Relaxed structures from a DFT study of Al(C2H5)(dmap) adsorbed on Al-terminated θ-CuAl2(001)

They can include metastable forms and reference structures, such as a clean host or a free molecule. Learned potentials proposed many of the starting structures, and made any amorphous part.

A slab (Al81C7Cu30H17NO), relaxed in rev-vdW-DF2 with the first 60 atoms held:
137
Lattice="13.5152 0 0 0 13.5152 0 0 0 25" pbc="T T F"
Al 2.275 0.068 6
Al 5.474 0.428 6
Al 13.447 2.275 6
Al 3.131 2.635 6
Al 7.681 2.771 6
Al 10.88 3.131 6
Al 5.338 4.978 6
Al 8.537 5.338 6
Al 13.087 5.474 6
Al 2.771 5.834 6
Al 10.744 7.681 6
Al 0.428 8.041 6
Al 4.978 8.177 6
Al 8.177 8.537 6
Al 2.635 10.384 6
Al 5.834 10.744 6
Al 10.384 10.88 6
Al 0.068 11.24 6
Al 8.041 13.087 6
Al 11.24 13.447 6
Cu 0 0 7.218
Cu 9.461 1.352 7.218
Cu 5.406 2.703 7.218
Cu 1.352 4.055 7.218
Cu 10.812 5.406 7.218
Cu 6.758 6.758 7.218
Cu 2.703 8.109 7.218
Cu 12.164 9.461 7.218
Cu 8.109 10.812 7.218
Cu 4.055 12.164 7.218
Al 3.987 0.924 8.435
Al 7.186 1.284 8.435
Al 11.736 1.419 8.435
Al 1.419 1.779 8.435
Al 9.393 3.627 8.435
Al 12.591 3.987 8.435
Al 3.627 4.122 8.435
Al 6.826 4.482 8.435
Al 1.284 6.33 8.435
Al 4.482 6.69 8.435
Al 9.033 6.826 8.435
Al 12.232 7.186 8.435
Al 6.69 9.033 8.435
Al 9.889 9.393 8.435
Al 0.924 9.529 8.435
Al 4.122 9.889 8.435
Al 12.096 11.736 8.435
Al 1.779 12.096 8.435
Al 6.33 12.232 8.435
Al 9.529 12.591 8.435
Cu 0 0 9.653
Cu 9.461 1.352 9.653
Cu 5.406 2.703 9.653
Cu 1.352 4.055 9.653
Cu 10.812 5.406 9.653
Cu 6.758 6.758 9.653
Cu 2.703 8.109 9.653
Cu 12.164 9.461 9.653
Cu 8.109 10.812 9.653
Cu 4.055 12.164 9.653
Al 2.309 0.122 10.771
Al 5.464 0.438 10.825
Al 13.439 2.281 10.818
Al 7.683 2.793 10.805
Al 10.901 3.126 10.806
Al 5.302 4.966 10.81
Al 8.534 5.323 10.807
Al 13.103 5.491 10.808
Al 2.787 5.811 10.799
Al 10.735 7.685 10.822
Al 0.431 8.025 10.821
Al 4.972 8.163 10.839
Al 8.195 8.523 10.808
Al 2.623 10.391 10.813
Al 5.823 10.703 10.793
Al 10.398 10.896 10.815
Al 0.093 11.237 10.812
Al 8.008 13.096 10.799
Al 11.239 13.434 10.811
Al 3.158 2.671 10.882
Cu 0.013 0.014 12.119
Cu 9.467 1.354 12.116
Cu 1.349 4.041 12.103
Cu 10.818 5.416 12.124
Cu 6.732 6.752 12.13
Cu 2.706 8.096 12.129
Cu 12.174 9.459 12.133
Cu 8.126 10.8 12.113
Cu 4.064 12.171 12.121
Cu 5.381 2.692 12.155
Al 7.194 1.23 13.047
Al 1.612 1.714 12.993
Al 6.885 4.463 13.043
Al 4.405 6.484 13.033
Al 6.369 12.248 13.036
Al 11.751 1.466 13.087
Al 9.371 3.638 13.09
Al 12.581 3.949 13.079
Al 1.3 6.29 13.117
Al 9.022 6.849 13.09
Al 12.332 7.157 13.072
Al 6.649 9.048 13.083
Al 9.877 9.327 13.078
Al 0.957 9.597 13.083
Al 4.159 9.872 13.085
Al 12.071 11.756 13.085
Al 1.79 12.097 13.078
Al 9.579 12.58 13.074
Al 4.169 0.804 13.351
Al 3.509 3.955 13.426
O 4.131 0.91 15.245
Al 3.11 2.473 15.531
H 6.145 2.848 15.574
H 5.051 11.914 15.747
H 6.09 0.638 15.858
H 0.334 3.899 15.877
H 0.858 1.419 16.093
H 5.584 4.44 16.126
C 5.07 0.498 16.265
C 5.809 3.415 16.452
C 1.464 2.177 16.625
C 4.865 12.554 16.623
C 0.611 3.439 16.84
N 4.582 2.808 17.019
H 3.832 12.383 16.963
H 6.615 3.435 17.207
H 13.187 3.23 17.379
H 1.15 4.214 17.411
H 5.561 12.249 17.421
C 4.842 1.416 17.469
H 1.701 1.708 17.6
H 3.851 4.642 17.758
H 3.95 1.081 18.021
C 4.097 3.641 18.139
H 5.708 1.384 18.156
H 3.195 3.192 18.571
H 4.873 3.734 18.919

A slab (Al81C7Cu30H17NO), relaxed in rev-vdW-DF2 with the first 60 atoms held:
137
Lattice="13.5152 0 0 0 13.5152 0 0 0 25" pbc="T T F"
Al 2.275 0.068 6
Al 5.474 0.428 6
Al 13.447 2.275 6
Al 3.131 2.635 6
Al 7.681 2.771 6
Al 10.88 3.131 6
Al 5.338 4.978 6
Al 8.537 5.338 6
Al 13.087 5.474 6
Al 2.771 5.834 6
Al 10.744 7.681 6
Al 0.428 8.041 6
Al 4.978 8.177 6
Al 8.177 8.537 6
Al 2.635 10.384 6
Al 5.834 10.744 6
Al 10.384 10.88 6
Al 0.068 11.24 6
Al 8.041 13.087 6
Al 11.24 13.447 6
Cu 0 0 7.218
Cu 9.461 1.352 7.218
Cu 5.406 2.703 7.218
Cu 1.352 4.055 7.218
Cu 10.812 5.406 7.218
Cu 6.758 6.758 7.218
Cu 2.703 8.109 7.218
Cu 12.164 9.461 7.218
Cu 8.109 10.812 7.218
Cu 4.055 12.164 7.218
Al 3.987 0.924 8.435
Al 7.186 1.284 8.435
Al 11.736 1.419 8.435
Al 1.419 1.779 8.435
Al 9.393 3.627 8.435
Al 12.591 3.987 8.435
Al 3.627 4.122 8.435
Al 6.826 4.482 8.435
Al 1.284 6.33 8.435
Al 4.482 6.69 8.435
Al 9.033 6.826 8.435
Al 12.232 7.186 8.435
Al 6.69 9.033 8.435
Al 9.889 9.393 8.435
Al 0.924 9.529 8.435
Al 4.122 9.889 8.435
Al 12.096 11.736 8.435
Al 1.779 12.096 8.435
Al 6.33 12.232 8.435
Al 9.529 12.591 8.435
Cu 0 0 9.653
Cu 9.461 1.352 9.653
Cu 5.406 2.703 9.653
Cu 1.352 4.055 9.653
Cu 10.812 5.406 9.653
Cu 6.758 6.758 9.653
Cu 2.703 8.109 9.653
Cu 12.164 9.461 9.653
Cu 8.109 10.812 9.653
Cu 4.055 12.164 9.653
Al 2.288 0.086 10.809
Al 5.498 0.421 10.804
Al 13.436 2.276 10.814
Al 3.129 2.626 10.819
Al 7.705 2.815 10.791
Al 10.905 3.115 10.8
Al 5.324 5.002 10.812
Al 13.101 5.491 10.814
Al 2.789 5.833 10.81
Al 10.693 7.68 10.778
Al 0.425 8.024 10.807
Al 4.997 8.195 10.799
Al 2.638 10.385 10.826
Al 5.832 10.714 10.795
Al 10.38 10.882 10.819
Al 0.099 11.233 10.805
Al 8.03 13.085 10.814
Al 11.234 13.419 10.806
Al 8.545 5.37 10.859
Al 8.15 8.516 10.884
Cu 9.463 1.345 12.118
Cu 5.407 2.711 12.123
Cu 1.36 4.059 12.126
Cu 10.848 5.382 12.104
Cu 2.705 8.119 12.116
Cu 12.174 9.463 12.111
Cu 4.06 12.16 12.117
Cu 0.008 13.512 12.12
Cu 6.768 6.785 12.163
Cu 8.1 10.772 12.156
Al 6.904 4.452 13.041
Al 9.877 9.209 12.967
Al 4.269 9.846 13.026
Al 3.962 0.927 13.084
Al 7.181 1.257 13.079
Al 11.746 1.441 13.085
Al 1.476 1.765 13.08
Al 9.394 3.615 13.091
Al 12.599 3.919 13.084
Al 3.649 4.204 13.079
Al 1.251 6.351 13.09
Al 4.477 6.694 13.093
Al 12.266 7.175 13.064
Al 0.935 9.568 13.086
Al 12.054 11.748 13.077
Al 1.775 12.05 13.081
Al 6.35 12.277 13.052
Al 9.564 12.572 13.09
Al 9.099 6.589 13.311
Al 6.739 9.008 13.364
O 7.145 8.678 15.204
Al 7.805 6.933 15.475
H 5.998 5.169 15.598
H 6.039 11.163 15.632
H 8.359 10.283 15.697
H 10.172 8.943 15.773
C 7.544 9.691 16.159
H 10.85 7.398 16.319
C 6.433 5.808 16.392
H 4.783 7.255 16.452
C 6.386 10.608 16.515
C 10.252 8.264 16.633
H 5.54 10.024 16.91
H 6.926 5.088 17.07
C 5.277 6.522 17.112
N 8.906 7.806 17.052
H 6.701 11.344 17.271
C 8.045 8.964 17.408
H 4.499 5.818 17.452
H 10.753 8.782 17.47
H 9.634 6.013 17.896
H 5.615 7.074 18.006
H 7.177 8.57 17.958
H 8.589 9.663 18.07
C 9.05 6.891 18.206
H 8.061 6.559 18.542
H 9.574 7.396 19.036

A slab (Al81C7Cu30H17NO), relaxed in rev-vdW-DF2 with the first 60 atoms held:
137
Lattice="13.5152 0 0 0 13.5152 0 0 0 25" pbc="T T F"
Al 2.275 0.068 6
Al 5.474 0.428 6
Al 13.447 2.275 6
Al 3.131 2.635 6
Al 7.681 2.771 6
Al 10.88 3.131 6
Al 5.338 4.978 6
Al 8.537 5.338 6
Al 13.087 5.474 6
Al 2.771 5.834 6
Al 10.744 7.681 6
Al 0.428 8.041 6
Al 4.978 8.177 6
Al 8.177 8.537 6
Al 2.635 10.384 6
Al 5.834 10.744 6
Al 10.384 10.88 6
Al 0.068 11.24 6
Al 8.041 13.087 6
Al 11.24 13.447 6
Cu 0 0 7.218
Cu 9.461 1.352 7.218
Cu 5.406 2.703 7.218
Cu 1.352 4.055 7.218
Cu 10.812 5.406 7.218
Cu 6.758 6.758 7.218
Cu 2.703 8.109 7.218
Cu 12.164 9.461 7.218
Cu 8.109 10.812 7.218
Cu 4.055 12.164 7.218
Al 3.987 0.924 8.435
Al 7.186 1.284 8.435
Al 11.736 1.419 8.435
Al 1.419 1.779 8.435
Al 9.393 3.627 8.435
Al 12.591 3.987 8.435
Al 3.627 4.122 8.435
Al 6.826 4.482 8.435
Al 1.284 6.33 8.435
Al 4.482 6.69 8.435
Al 9.033 6.826 8.435
Al 12.232 7.186 8.435
Al 6.69 9.033 8.435
Al 9.889 9.393 8.435
Al 0.924 9.529 8.435
Al 4.122 9.889 8.435
Al 12.096 11.736 8.435
Al 1.779 12.096 8.435
Al 6.33 12.232 8.435
Al 9.529 12.591 8.435
Cu 0 0 9.653
Cu 9.461 1.352 9.653
Cu 5.406 2.703 9.653
Cu 1.352 4.055 9.653
Cu 10.812 5.406 9.653
Cu 6.758 6.758 9.653
Cu 2.703 8.109 9.653
Cu 12.164 9.461 9.653
Cu 8.109 10.812 9.653
Cu 4.055 12.164 9.653
Al 2.294 0.088 10.796
Al 13.445 2.278 10.828
Al 3.129 2.608 10.796
Al 7.683 2.783 10.809
Al 10.907 3.123 10.807
Al 5.325 4.979 10.813
Al 8.533 5.316 10.812
Al 13.097 5.488 10.812
Al 2.792 5.823 10.808
Al 10.735 7.682 10.817
Al 0.426 8.027 10.82
Al 4.998 8.209 10.802
Al 8.206 8.525 10.8
Al 2.615 10.408 10.807
Al 5.843 10.764 10.828
Al 10.398 10.896 10.808
Al 0.083 11.242 10.811
Al 7.979 13.082 10.807
Al 11.239 13.43 10.806
Al 5.449 0.412 10.876
Cu 0.002 0.015 12.113
Cu 9.461 1.341 12.118
Cu 5.399 2.68 12.131
Cu 1.353 4.047 12.119
Cu 10.815 5.402 12.124
Cu 6.758 6.748 12.122
Cu 2.704 8.114 12.127
Cu 12.174 9.459 12.125
Cu 8.133 10.805 12.106
Cu 4.069 12.193 12.145
Al 7.163 1.129 12.976
Al 1.58 1.726 13.022
Al 4.196 9.863 13.026
Al 11.74 1.456 13.091
Al 9.355 3.629 13.086
Al 12.58 3.938 13.087
Al 3.64 4.143 13.078
Al 6.867 4.457 13.088
Al 1.255 6.328 13.087
Al 4.469 6.639 13.08
Al 9.045 6.861 13.09
Al 12.287 7.167 13.084
Al 6.7 9.016 13.092
Al 9.894 9.343 13.085
Al 0.95 9.616 13.075
Al 12.091 11.747 13.098
Al 1.777 12.114 13.093
Al 9.601 12.557 13.052
Al 6.297 11.884 13.343
Al 4.066 0.918 13.355
O 4.565 0.779 15.195
Al 6.144 13.324 15.475
H 3.493 11.742 15.605
H 9.312 13.502 15.704
H 2.793 2.775 15.819
H 2.682 0.319 15.922
H 7.591 1.813 16.076
H 4.659 10.501 16.11
C 3.602 0.822 16.277
C 4.064 11.355 16.461
C 7.478 0.825 16.561
C 8.86 0.169 16.695
C 3.281 2.256 16.657
H 4.203 2.798 16.917
N 4.976 12.397 16.987
H 3.364 11.026 17.25
H 8.812 12.706 17.201
H 9.575 0.795 17.255
C 4.205 0.058 17.462
H 2.595 2.281 17.519
H 7.073 1.054 17.567
H 6.397 10.999 17.67
H 4.905 0.714 18.002
C 5.794 11.823 18.076
H 3.41 13.261 18.165
H 6.463 12.591 18.483
H 5.149 11.432 18.882

A slab (Al81C7Cu30H17NO), relaxed in rev-vdW-DF2 with the first 60 atoms held:
137
Lattice="13.5152 0 0 0 13.5152 0 0 0 25" pbc="T T F"
Al 2.275 0.068 6
Al 5.474 0.428 6
Al 13.447 2.275 6
Al 3.131 2.635 6
Al 7.681 2.771 6
Al 10.88 3.131 6
Al 5.338 4.978 6
Al 8.537 5.338 6
Al 13.087 5.474 6
Al 2.771 5.834 6
Al 10.744 7.681 6
Al 0.428 8.041 6
Al 4.978 8.177 6
Al 8.177 8.537 6
Al 2.635 10.384 6
Al 5.834 10.744 6
Al 10.384 10.88 6
Al 0.068 11.24 6
Al 8.041 13.087 6
Al 11.24 13.447 6
Cu 0 0 7.218
Cu 9.461 1.352 7.218
Cu 5.406 2.703 7.218
Cu 1.352 4.055 7.218
Cu 10.812 5.406 7.218
Cu 6.758 6.758 7.218
Cu 2.703 8.109 7.218
Cu 12.164 9.461 7.218
Cu 8.109 10.812 7.218
Cu 4.055 12.164 7.218
Al 3.987 0.924 8.435
Al 7.186 1.284 8.435
Al 11.736 1.419 8.435
Al 1.419 1.779 8.435
Al 9.393 3.627 8.435
Al 12.591 3.987 8.435
Al 3.627 4.122 8.435
Al 6.826 4.482 8.435
Al 1.284 6.33 8.435
Al 4.482 6.69 8.435
Al 9.033 6.826 8.435
Al 12.232 7.186 8.435
Al 6.69 9.033 8.435
Al 9.889 9.393 8.435
Al 0.924 9.529 8.435
Al 4.122 9.889 8.435
Al 12.096 11.736 8.435
Al 1.779 12.096 8.435
Al 6.33 12.232 8.435
Al 9.529 12.591 8.435
Cu 0 0 9.653
Cu 9.461 1.352 9.653
Cu 5.406 2.703 9.653
Cu 1.352 4.055 9.653
Cu 10.812 5.406 9.653
Cu 6.758 6.758 9.653
Cu 2.703 8.109 9.653
Cu 12.164 9.461 9.653
Cu 8.109 10.812 9.653
Cu 4.055 12.164 9.653
Al 2.279 0.083 10.819
Al 5.486 0.426 10.819
Al 13.435 2.274 10.798
Al 3.113 2.621 10.816
Al 7.69 2.839 10.769
Al 10.931 3.138 10.814
Al 5.321 4.989 10.807
Al 2.787 5.827 10.8
Al 10.7 7.673 10.813
Al 0.429 8.001 10.766
Al 4.994 8.211 10.809
Al 8.18 8.525 10.787
Al 2.618 10.396 10.812
Al 5.834 10.743 10.822
Al 10.379 10.901 10.829
Al 0.08 11.229 10.806
Al 8.024 13.1 10.805
Al 11.238 13.441 10.816
Al 8.563 5.406 10.884
Al 13.085 5.447 10.855
Cu 9.469 1.369 12.106
Cu 5.398 2.709 12.123
Cu 1.322 4.054 12.145
Cu 6.737 6.775 12.124
Cu 2.723 8.138 12.106
Cu 12.115 9.476 12.118
Cu 8.115 10.823 12.124
Cu 4.049 12.176 12.133
Cu 0.009 13.498 12.107
Cu 10.852 5.439 12.197
Al 9.284 3.657 12.979
Al 12.428 7.221 12.975
Al 9.769 9.174 12.997
Al 3.906 0.956 13.08
Al 7.19 1.272 13.068
Al 11.788 1.488 13.051
Al 1.404 1.771 13.103
Al 3.624 4.167 13.086
Al 6.803 4.493 13.1
Al 1.359 6.342 13.107
Al 4.451 6.66 13.079
Al 6.689 9.049 13.111
Al 0.896 9.526 13.083
Al 4.198 9.886 13.079
Al 12.047 11.76 13.087
Al 1.748 12.013 13.074
Al 6.351 12.295 13.09
Al 9.564 12.607 13.091
Al 12.615 3.991 13.284
Al 8.842 6.616 13.439
O 12.219 4.537 15.058
Al 10.804 5.8 15.05
H 11.422 8.292 15.233
H 9.976 2.78 15.626
H 12.15 2.673 15.943
H 1.009 3.34 15.863
H 8.453 3.654 15.93
H 0.112 7.147 16.028
C 11.458 7.478 15.983
C 12.425 3.71 16.224
C 9.419 3.372 16.368
C 0.364 3.739 16.66
N 10.171 4.597 16.726
C 12.823 7.525 16.683
H 10.654 7.769 16.687
H 0.682 4.768 16.883
H 13.101 8.553 16.971
H 8.449 5.723 17.187
H 9.255 2.754 17.269
C 11.486 4.232 17.312
H 0.507 3.116 17.557
H 12.848 6.925 17.607
C 9.364 5.378 17.688
H 11.912 5.141 17.76
H 9.934 6.248 18.031
H 11.36 3.477 18.11
H 9.091 4.754 18.557
